Relaxed structures: Gd3SnO

In Gd3SnO, one Sn atom in 6 was replaced by Si or In. All runs used one cell of 30 atoms, in which the atoms and the lattice relaxed.

Gd3SnO (C222), spin-polarized, relaxed in PBEsol:
{"group": "C222", "cell": {"a": 6.749, "b": 6.75, "c": 4.737}, "sites": [["Gd", "2b", 0, 0.5, 0], ["Gd", "4k", 0.25, 0.25, 0.5022], ["O", "2c", 0, 0.5, 0.5], ["Sn", "2a", 0, 0, 0]]}

Gd3SnO (C222), spin-polarized, relaxed in r2SCAN:
{"group": "C222", "cell": {"a": 6.847, "b": 6.848, "c": 4.784}, "sites": [["Gd", "2b", 0, 0.5, 0], ["Gd", "4k", 0.25, 0.25, 0.493], ["O", "2c", 0, 0.5, 0.5], ["Sn", "2a", 0, 0, 0]]}

Si substituting for Sn in Gd3SnO (C222), 1 in 6, spin-polarized, relaxed in PBEsol:
{"group": "C222", "cell": {"a": 6.726, "b": 20.161, "c": 9.44}, "sites": [["Gd", "2b", 0, 0.5, 0], ["Gd", "2c", 0, 0.5, 0.5], ["Gd", "4g", 0, 0.1638, 0], ["Gd", "4h", 0, 0.1658, 0.5], ["Gd", "4k", 0.25, 0.25, 0.2499], ["Gd", "4k", 0.25, 0.25, 0.7522], ["Gd", "8l", 0.2463, 0.0817, 0.2435], ["Gd", "8l", 0.2472, 0.082, 0.7542], ["O", "4j", 0, 0.5, 0.2496], ["O", "8l", 0.0001, 0.1663, 0.25], ["Si", "2a", 0, 0, 0], ["Sn", "2d", 0, 0, 0.5], ["Sn", "4g", 0, 0.3328, 0], ["Sn", "4h", 0, 0.3338, 0.5]]}

Si substituting for Sn in Gd3SnO (C222), 1 in 6, spin-polarized, relaxed in r2SCAN:
{"group": "C222", "cell": {"a": 6.822, "b": 20.452, "c": 9.535}, "sites": [["Gd", "2b", 0, 0.5, 0], ["Gd", "2c", 0, 0.5, 0.5], ["Gd", "4g", 0, 0.1635, 0], ["Gd", "4h", 0, 0.1655, 0.5], ["Gd", "4k", 0.25, 0.25, 0.2522], ["Gd", "4k", 0.25, 0.25, 0.7544], ["Gd", "8l", 0.2449, 0.0814, 0.2412], ["Gd", "8l", 0.2486, 0.0824, 0.7511], ["O", "4j", 0, 0.5, 0.2495], ["O", "8l", 0, 0.1665, 0.2499], ["Si", "2a", 0, 0, 0], ["Sn", "2d", 0, 0, 0.5], ["Sn", "4g", 0, 0.3328, 0], ["Sn", "4h", 0, 0.3337, 0.5]]}

In substituting for Sn in Gd3SnO (C222), 1 in 6, spin-polarized, relaxed in PBEsol:
{"group": "C222", "cell": {"a": 6.747, "b": 20.243, "c": 9.492}, "sites": [["Gd", "2b", 0, 0.5, 0], ["Gd", "2c", 0, 0.5, 0.5], ["Gd", "4g", 0, 0.167, 0], ["Gd", "4h", 0, 0.1669, 0.5], ["Gd", "4k", 0.25, 0.25, 0.2514], ["Gd", "4k", 0.25, 0.25, 0.7506], ["Gd", "8l", 0.2495, 0.4165, 0.748], ["Gd", "8l", 0.2496, 0.4165, 0.2502], ["In", "2a", 0, 0, 0], ["O", "4j", 0, 0.5, 0.2495], ["O", "8l", 0, 0.1665, 0.7504], ["Sn", "2d", 0, 0, 0.5], ["Sn", "4g", 0, 0.3335, 0], ["Sn", "4h", 0, 0.3332, 0.5]]}
